Relaxed crystal structures

Hf2SnO6 (P42/mnm), relaxed in r2SCAN:
{"group": "P4_2/mnm", "cell": {"a": 4.817, "c": 9.646}, "sites": [["Sn", "2a", 0, 0, 0], ["Hf", "4e", 0, 0, 0.3337], ["O", "4f", 0.3037, 0.3037, 0], ["O", "8j", 0.3057, 0.3057, 0.3348]]}

PbHf2O6 (P42/mnm), relaxed in r2SCAN:
{"group": "P4_2/mnm", "cell": {"a": 4.891, "c": 9.833}, "sites": [["Pb", "2a", 0, 0, 0], ["Hf", "4e", 0, 0, 0.3336], ["O", "4f", 0.3122, 0.3122, 0], ["O", "8j", 0.3015, 0.3015, 0.3276]]}

PbHfO4 (I41/a), relaxed in r2SCAN:
{"group": "I4_1/a", "origin": 2, "cell": {"a": 5.194, "c": 10.689}, "sites": [["Pb", "4a", 0, 0.25, 0.125], ["Hf", "4b", 0, 0.25, 0.625], ["O", "16f", 0.215, 0.0295, 0.7815]]}

PbHf2O6 (Pbcn), relaxed in r2SCAN:
{"group": "Pbcn", "cell": {"a": 14.817, "b": 5.833, "c": 5.305}, "sites": [["Pb", "4c", 0, 0.1811, 0.25], ["Hf", "8d", 0.1687, 0.3274, 0.7538], ["O", "8d", 0.0939, 0.4015, 0.4339], ["O", "8d", 0.0793, 0.1082, 0.9168], ["O", "8d", 0.2589, 0.111, 0.5841]]}

BiGaHf2O8 (P2), relaxed in r2SCAN:
{"group": "P2", "cell": {"a": 4.824, "b": 5.729, "c": 5.182, "beta": 88.8}, "sites": [["Hf", "1a", 0, 0.17, 0], ["Hf", "1b", 0, 0.8229, 0.5], ["Bi", "1c", 0.5, 0.6436, 0], ["Ga", "1d", 0.5, 0.3046, 0.5], ["O", "2e", 0.2767, 0.3717, 0.1912], ["O", "2e", 0.2674, 0.5877, 0.6722], ["O", "2e", 0.2255, 0.8813, 0.1646], ["O", "2e", 0.232, 0.0972, 0.6672]]}

BiScHf2O8 (P2), relaxed in r2SCAN:
{"group": "P2", "cell": {"a": 4.916, "b": 5.778, "c": 5.257, "beta": 89.81}, "sites": [["Hf", "1a", 0, 0.175, 0], ["Hf", "1b", 0, 0.825, 0.5], ["Bi", "1c", 0.5, 0.6596, 0], ["Sc", "1d", 0.5, 0.3041, 0.5], ["O", "2e", 0.2706, 0.3885, 0.1746], ["O", "2e", 0.2701, 0.6022, 0.6727], ["O", "2e", 0.2315, 0.891, 0.1727], ["O", "2e", 0.2161, 0.0975, 0.6762]]}

BiScHf2O8 (P2), relaxed in PBEsol:
{"group": "P2", "cell": {"a": 4.945, "b": 5.73, "c": 5.211, "beta": 89.83}, "sites": [["Hf", "1a", 0, 0.17, 0], ["Sc", "1b", 0, 0.8122, 0.5], ["Bi", "1c", 0.5, 0.6703, 0], ["Hf", "1d", 0.5, 0.2938, 0.5], ["O", "2e", 0.2702, 0.3866, 0.1829], ["O", "2e", 0.274, 0.5894, 0.6755], ["O", "2e", 0.231, 0.8975, 0.1758], ["O", "2e", 0.2227, 0.0935, 0.6778]]}

BiInHf2O8 (P2), relaxed in PBEsol:
{"group": "P2", "cell": {"a": 4.946, "b": 5.784, "c": 5.289, "beta": 89.17}, "sites": [["In", "1a", 0, 0.18, 0], ["Hf", "1b", 0, 0.8198, 0.5], ["Bi", "1c", 0.5, 0.6683, 0], ["Hf", "1d", 0.5, 0.3027, 0.5], ["O", "2e", 0.2784, 0.3983, 0.1874], ["O", "2e", 0.2697, 0.6013, 0.6722], ["O", "2e", 0.2339, 0.8947, 0.179], ["O", "2e", 0.2235, 0.0968, 0.6616]]}

BiScHf2O8 (Imm2), relaxed in r2SCAN:
{"group": "Imm2", "cell": {"a": 6.793, "b": 6.908, "c": 6.517}, "sites": [["Bi", "2a", 0, 0, 0], ["Hf", "2a", 0, 0, 0.5056], ["Sc", "2b", 0, 0.5, 0.7594], ["Hf", "2b", 0, 0.5, 0.244], ["O", "4c", 0.3065, 0, -0.0009], ["O", "4c", 0.3043, 0, 0.5069], ["O", "4d", 0, 0.1949, 0.2536], ["O", "4d", 0, 0.195, 0.751]]}

YBiHf2O8 (P2), relaxed in PBEsol:
{"group": "P2", "cell": {"a": 5.075, "b": 5.702, "c": 5.306, "beta": 87.46}, "sites": [["Y", "1a", 0, 0.18, 0], ["Hf", "1b", 0, 0.7853, 0.5], ["Bi", "1c", 0.5, 0.6522, 0], ["Hf", "1d", 0.5, 0.2712, 0.5], ["O", "2e", 0.2917, 0.3834, 0.2034], ["O", "2e", 0.2524, 0.5645, 0.6942], ["O", "2e", 0.2358, 0.8767, 0.1815], ["O", "2e", 0.225, 0.0593, 0.6556]]}

YBiHf2O8 (P2), relaxed in r2SCAN:
{"group": "P2", "cell": {"a": 5.061, "b": 5.764, "c": 5.334, "beta": 87.71}, "sites": [["Y", "1a", 0, 0.18, 0], ["Hf", "1b", 0, 0.7966, 0.5], ["Bi", "1c", 0.5, 0.6541, 0], ["Hf", "1d", 0.5, 0.2826, 0.5], ["O", "2e", 0.2946, 0.3861, 0.1975], ["O", "2e", 0.2551, 0.576, 0.69], ["O", "2e", 0.235, 0.875, 0.1782], ["O", "2e", 0.2258, 0.0697, 0.6517]]}

YBiHf2O8 (P1), relaxed in r2SCAN:
{"group": "P1", "cell": {"a": 5.275, "b": 5.207, "c": 5.527, "alpha": 90.01, "beta": 96.5, "gamma": 92.93}, "sites": [["Y", "1a", 0.276, 0.04, 0.208], ["Bi", "1a", 0.753, 0.5348, 0.3119], ["Hf", "1a", 0.7397, 0.9832, 0.7812], ["Hf", "1a", 0.2831, 0.4869, 0.7184], ["O", "1a", 0.0757, 0.3382, 0.3851], ["O", "1a", 0.9032, 0.8249, 0.1122], ["O", "1a", 0.9657, 0.7321, 0.6252], ["O", "1a", 0.0525, 0.2308, 0.8708], ["O", "1a", 0.4846, 0.7501, 0.4607], ["O", "1a", 0.5568, 0.3105, 0.0276], ["O", "1a", 0.5504, 0.2572, 0.5481], ["O", "1a", 0.4275, 0.8021, 0.9151]]}

YBiHf2O8 (P1), relaxed in r2SCAN:
{"group": "P1", "cell": {"a": 5.274, "b": 5.174, "c": 5.453, "alpha": 90.41, "beta": 94.08, "gamma": 93.35}, "sites": [["Hf", "1a", 0.276, 0.04, 0.208], ["Bi", "1a", 0.759, 0.5219, 0.3079], ["Y", "1a", 0.7518, 1.0087, 0.7682], ["Hf", "1a", 0.2755, 0.4941, 0.7231], ["O", "1a", 0.0276, 0.2508, 0.4256], ["O", "1a", 0.9435, 0.8031, 0.1175], ["O", "1a", 0.9601, 0.6902, 0.6215], ["O", "1a", 0.0847, 0.2473, 0.9321], ["O", "1a", 0.4686, 0.7545, 0.4302], ["O", "1a", 0.5574, 0.2992, 0.0336], ["O", "1a", 0.5063, 0.2626, 0.5189], ["O", "1a", 0.4135, 0.8051, 0.9285]]}

YBiHf2O8 (Fmm2), relaxed in r2SCAN:
{"group": "Fmm2", "cell": {"a": 7.141, "b": 7.494, "c": 10.801}, "sites": [["Y", "4a", 0, 0, 0], ["Bi", "4a", 0, 0, 0.4742], ["Hf", "8b", 0.25, 0.25, 0.2424], ["O", "8c", 0, 0.2168, 0.1551], ["O", "8c", 0, 0.2442, 0.3918], ["O", "8d", 0.2178, 0, 0.597], ["O", "8d", 0.2455, 0, 0.8344]]}

YBiHf2O8 (P-1), relaxed in PBEsol:
{"group": "P-1", "cell": {"a": 5.323, "b": 7.591, "c": 7.597, "alpha": 97, "beta": 93.35, "gamma": 90.57}, "sites": [["Y", "2i", 0.2441, 0.3689, 0.1259], ["Bi", "2i", 0.2765, 0.3252, 0.6519], ["Hf", "2i", 0.2166, 0.8692, 0.1646], ["Hf", "2i", 0.2516, 0.826, 0.6701], ["O", "2i", 0.0045, 0.3893, 0.8383], ["O", "2i", 0.0823, 0.3206, 0.4087], ["O", "2i", 0.0769, 0.8308, 0.9116], ["O", "2i", 0.0911, 0.0746, 0.6785], ["O", "2i", 0.3941, 0.8164, 0.4209], ["O", "2i", 0.4196, 0.5812, 0.6805], ["O", "2i", 0.4237, 0.0932, 0.1882], ["O", "2i", 0.4915, 0.6828, 0.1027]]}
